Relaxed crystal structures

SrSn4 (Cmcm), relaxed in PBE:
{"group": "Cmcm", "cell": {"a": 4.705, "b": 17.56, "c": 7.159}, "sites": [["Sr", "4c", 0, 0.3879, 0.25], ["Sn", "4a", 0, 0, 0], ["Sn", "4c", 0, 0.5897, 0.25], ["Sn", "8f", 0, 0.1953, 0.044]]}

K2SrSn4 (R3m), relaxed in PBE:
{"group": "R3m", "cell": {"a": 6.907, "c": 19.17}, "sites": [["Sr", "3a", 0, 0, 0.277], ["K", "3a", 0, 0, 0.4904], ["K", "3a", 0, 0, 0.8016], ["Sn", "3a", 0, 0, 0.1021], ["Sn", "9b", 0.8521, 0.1479, 0.9782]]}

Cs2SrSn4 (I4/mcm), relaxed in PBE:
{"group": "I4/mcm", "cell": {"a": 8.884, "c": 15.358}, "sites": [["Sr", "4a", 0, 0, 0.25], ["Cs", "8h", 0.3392, 0.8392, 0], ["Sn", "16l", 0.1444, 0.6444, 0.1982]]}

SrCa5Sn3 (P3m1), relaxed in PBE:
{"group": "P3m1", "cell": {"a": 5.407, "c": 13.272}, "sites": [["Sn", "1a", 0, 0, 0], ["Sn", "1c", "2/3", "1/3", 0.3444], ["Sn", "1b", "1/3", "2/3", 0.6733], ["Sr", "1a", 0, 0, 0.2561], ["Ca", "1c", "2/3", "1/3", 0.0841], ["Ca", "1b", "1/3", "2/3", 0.4282], ["Ca", "1c", "2/3", "1/3", 0.59], ["Ca", "1a", 0, 0, 0.7531], ["Ca", "1b", "1/3", "2/3", 0.9195]]}

K2SrSn4 (C2/c), no spin, relaxed in PBE:
{"group": "C2/c", "cell": {"a": 7.045, "b": 12.283, "c": 14.399, "beta": 104.54}, "sites": [["Sr", "4e", 0, 0.7362, 0.25], ["K", "8f", 0.2917, 1.0642, 0.5672], ["Sn", "8f", -0.0249, 0.1789, 0.3497], ["Sn", "8f", 0.2145, 0.005, 0.2945]]}

SrCa5Sn3 (Cccm), relaxed in PBE:
{"group": "Cccm", "cell": {"a": 7.65, "b": 22.947, "c": 7.648}, "sites": [["Sr", "4a", 0, 0, 0.25], ["Ca", "4b", 0, 0.5, 0.25], ["Ca", "8h", 0, 0.168, 0.25], ["Ca", "8h", 0, 0.3323, 0.25], ["Sn", "8l", 0.2576, 0.0863, 0], ["Sn", "4f", 0.25, 0.75, 0]]}

Cs2SrSn4 (R3m), relaxed in PBE:
{"group": "R3m", "cell": {"a": 7.095, "c": 20.032}, "sites": [["Sr", "3a", 0, 0, 0.268], ["Cs", "3a", 0, 0, 0.4793], ["Cs", "3a", 0, 0, 0.7959], ["Sn", "3a", 0, 0, 0.0943], ["Sn", "9b", 0.8575, 0.1425, 0.9745]]}

CsKSrSn4 (R3m), relaxed in PBE:
{"group": "R3m", "cell": {"a": 6.953, "c": 19.507}, "sites": [["Sr", "3a", 0, 0, 0.2716], ["Cs", "3a", 0, 0, 0.4772], ["K", "3a", 0, 0, 0.802], ["Sn", "3a", 0, 0, 0.0995], ["Sn", "9b", 0.8523, 0.1477, 0.9787]]}
